Relaxed structures: F-43m ZnTe(110) on Fdd2 Sr3P4(100)

4 cells of ZnTe(110) on 2 of Sr3P4(100), with [001] along [001]; the film is strained by +0.8% and −4.1% in the plane and +1.8% along its normal. The learned potential PET-MAD placed the film on the substrate, for up to three pairs of terminations. DFT then relaxed up to 6 Å on each side of the interface, with the rest of the substrate held and the rest of the film rigid, and the same atoms of each slab alone.

The interface (56 P, 42 Sr, 36 Te and 36 Zn atoms), relaxed in r2SCAN+rVV10:
170
Lattice="5.837 0 0 0 17.3558 0 0 0 57.6" pbc="T T F"
P 2.603 7.118 6.507
P 5.522 15.796 6.507
P 5.347 0.241 7.649
P 2.429 8.919 7.649
Sr 5.351 8.123 7.781
Sr 2.432 16.801 7.781
Sr 5.458 2.856 8.727
Sr 2.539 11.534 8.727
Sr 2.62 6.004 9.129
Sr 5.539 14.682 9.129
P 0.186 0.192 9.892
P 5.632 5.669 9.874
P 3.105 8.87 9.892
P 2.713 14.347 9.874
P 1.881 1.604 10.308
P 4.799 10.282 10.308
P 4.3 4.357 11.077
P 1.382 13.035 11.077
Sr 4.38 1.399 12.129
Sr 1.461 10.077 12.129
Sr 1.416 4.29 12.185
Sr 4.444 7.356 12.197
Sr 4.334 12.968 12.185
Sr 1.525 16.034 12.197
P 4.368 4.319 13.31
P 1.45 12.997 13.31
P 1.404 7.342 13.468
P 4.322 16.02 13.468
P 5.782 3.003 14.418
P 2.863 11.681 14.418
P 5.828 8.658 14.576
P 2.909 17.336 14.576
Sr 5.815 0 15.727
Sr 2.927 2.921 15.694
Sr 2.897 8.678 15.727
Sr 0.008 11.599 15.694
Sr 0.008 5.757 15.76
Sr 2.927 14.435 15.76
P 2.909 0.02 16.878
P 5.828 8.697 16.878
P 2.863 5.675 17.036
P 5.782 14.353 17.036
P 4.322 1.336 17.986
P 1.404 10.014 17.986
P 1.45 4.359 18.144
P 4.368 13.037 18.144
Sr 1.467 1.418 19.262
Sr 4.356 4.339 19.295
Sr 1.467 7.26 19.327
Sr 4.386 10.096 19.262
Sr 1.438 13.017 19.295
Sr 4.386 15.938 19.327
P 1.45 4.319 20.446
P 4.368 12.997 20.446
P 4.322 7.342 20.603
P 1.404 16.02 20.603
P 2.863 3.003 21.554
P 5.782 11.681 21.554
P 2.909 8.658 21.711
P 5.828 17.336 21.711
Sr 0.008 2.921 22.83
Sr 2.927 11.599 22.83
Sr 2.897 0 22.863
Sr 2.927 5.757 22.895
Sr 5.815 8.678 22.863
Sr 0.008 14.435 22.895
P 5.828 0.02 24.014
P 2.909 8.697 24.014
P 5.782 5.675 24.171
P 2.863 14.353 24.171
P 1.404 1.336 25.122
P 4.322 10.014 25.122
P 4.368 4.359 25.279
P 1.45 13.037 25.279
Sr 4.454 1.443 26.362
Sr 4.323 12.98 26.399
Sr 1.533 15.946 26.416
Sr 1.438 4.477 26.461
Sr 4.285 7.258 26.524
Sr 1.481 10.057 26.459
P 4.369 4.331 27.582
P 1.371 13.071 27.562
P 1.368 7.306 28.008
P 4.678 15.68 27.966
P 5.585 8.775 28.592
P 3.15 17.232 28.619
P 0.004 3.092 28.714
P 2.718 11.784 28.783
Sr 2.975 2.828 29.794
Sr 5.555 11.798 29.827
Sr 0.164 0.121 29.982
Sr 2.686 14.567 30.006
Sr 2.039 9.182 30.427
Sr 0.465 5.635 30.458
P 4.711 8.007 30.479
P 3.069 0.028 30.826
P 4.81 9.796 31.711
P 4.404 1.431 31.878
Te 1.572 12.09 33.055
Te 1.313 3.449 33.156
Te 1.538 7.675 33.342
Zn 3.239 9.778 33.398
Te 1.208 16.394 33.352
Zn 2.819 1.182 33.526
Zn 2.656 5.469 33.993
Zn 2.561 14.306 33.969
Zn 0.195 12.084 35.373
Zn 0.052 3.354 35.532
Zn 0.126 7.825 35.564
Zn 5.831 16.478 35.648
Te 4.334 1.264 35.686
Te 4.531 5.593 35.706
Te 4.491 9.972 35.655
Te 4.471 14.224 35.673
Te 1.493 12.09 37.735
Te 1.5 3.422 37.767
Zn 2.989 5.581 37.843
Te 1.549 7.771 37.792
Zn 3.011 9.96 37.824
Zn 2.984 14.231 37.845
Te 1.518 16.422 37.802
Zn 2.958 1.257 37.879
Te 4.459 1.249 40.001
Zn 0.091 3.417 40.001
Te 4.459 5.588 40.001
Zn 0.091 7.756 40.001
Te 4.459 9.927 40.001
Zn 0.091 12.095 40.001
Te 4.459 14.266 40.001
Zn 0.091 16.434 40.001
Zn 3.009 1.248 42.191
Te 1.54 3.418 42.191
Zn 3.009 5.587 42.191
Te 1.54 7.757 42.191
Zn 3.009 9.926 42.191
Te 1.54 12.096 42.191
Zn 3.009 14.265 42.191
Te 1.54 16.435 42.191
Te 4.459 1.249 44.381
Zn 0.091 3.417 44.382
Te 4.459 5.588 44.381
Zn 0.091 7.756 44.382
Te 4.459 9.927 44.381
Zn 0.091 12.095 44.382
Te 4.459 14.266 44.381
Zn 0.091 16.434 44.382
Zn 2.997 1.253 46.538
Zn 2.997 5.591 46.538
Zn 2.997 9.93 46.538
Zn 2.997 14.269 46.538
Te 1.521 3.423 46.59
Te 1.521 7.762 46.59
Te 1.521 12.101 46.59
Te 1.521 16.44 46.59
Te 4.465 1.259 48.717
Te 4.465 5.598 48.717
Te 4.465 9.937 48.717
Te 4.465 14.276 48.717
Zn 0.116 3.428 48.845
Zn 0.116 7.767 48.845
Zn 0.116 12.106 48.845
Zn 0.116 16.445 48.845
Zn 2.541 1.261 50.43
Zn 2.541 5.6 50.43
Zn 2.541 9.939 50.43
Zn 2.541 14.278 50.43
Te 1.355 3.43 51.16
Te 1.355 7.769 51.16
Te 1.355 12.108 51.16
Te 1.355 16.447 51.16

The strained slab of F-43m ZnTe(110) alone (36 Te and 36 Zn atoms), relaxed in r2SCAN+rVV10:
72
Lattice="5.837 0 0 0 17.3558 0 0 0 32" pbc="T T F"
Te 1.355 3.419 7.03
Te 1.354 7.755 7.031
Te 1.358 12.094 7.03
Te 1.356 16.434 7.031
Zn 2.538 1.249 7.763
Zn 2.54 5.585 7.763
Zn 2.541 9.923 7.762
Zn 2.54 14.264 7.763
Zn 0.119 3.415 9.347
Zn 0.117 7.754 9.346
Zn 0.118 12.093 9.347
Zn 0.117 16.432 9.347
Te 4.465 1.248 9.476
Te 4.465 5.585 9.475
Te 4.465 9.924 9.475
Te 4.465 14.262 9.477
Te 1.525 3.41 11.602
Te 1.523 7.75 11.6
Te 1.525 12.089 11.602
Te 1.523 16.428 11.601
Zn 2.999 1.24 11.654
Zn 2.997 5.579 11.655
Zn 2.999 9.918 11.654
Zn 2.999 14.257 11.655
Te 4.464 1.236 13.81
Zn 0.096 3.405 13.811
Te 4.464 5.575 13.81
Zn 0.096 7.743 13.811
Te 4.464 9.914 13.81
Zn 0.096 12.082 13.811
Te 4.464 14.253 13.81
Zn 0.096 16.421 13.811
Zn 3.014 1.235 16.001
Te 1.545 3.405 16.001
Zn 3.014 5.574 16.001
Te 1.545 7.744 16.001
Zn 3.014 9.913 16.001
Te 1.545 12.083 16.001
Zn 3.014 14.252 16.001
Te 1.545 16.422 16.001
Te 4.464 1.236 18.191
Zn 0.096 3.405 18.192
Te 4.464 5.575 18.191
Zn 0.096 7.743 18.192
Te 4.464 9.914 18.191
Zn 0.096 12.082 18.192
Te 4.464 14.253 18.191
Zn 0.096 16.421 18.192
Zn 3.002 1.24 20.348
Zn 3.002 5.579 20.348
Zn 3.002 9.918 20.348
Zn 3.002 14.257 20.348
Te 1.526 3.411 20.4
Te 1.526 7.75 20.4
Te 1.526 12.088 20.4
Te 1.526 16.427 20.4
Te 4.47 1.247 22.527
Te 4.47 5.585 22.527
Te 4.47 9.925 22.527
Te 4.47 14.263 22.527
Zn 0.121 3.415 22.655
Zn 0.121 7.754 22.655
Zn 0.121 12.093 22.655
Zn 0.121 16.432 22.655
Zn 2.546 1.248 24.24
Zn 2.546 5.587 24.24
Zn 2.546 9.926 24.24
Zn 2.546 14.265 24.24
Te 1.36 3.418 24.97
Te 1.36 7.757 24.97
Te 1.36 12.095 24.97
Te 1.36 16.434 24.97
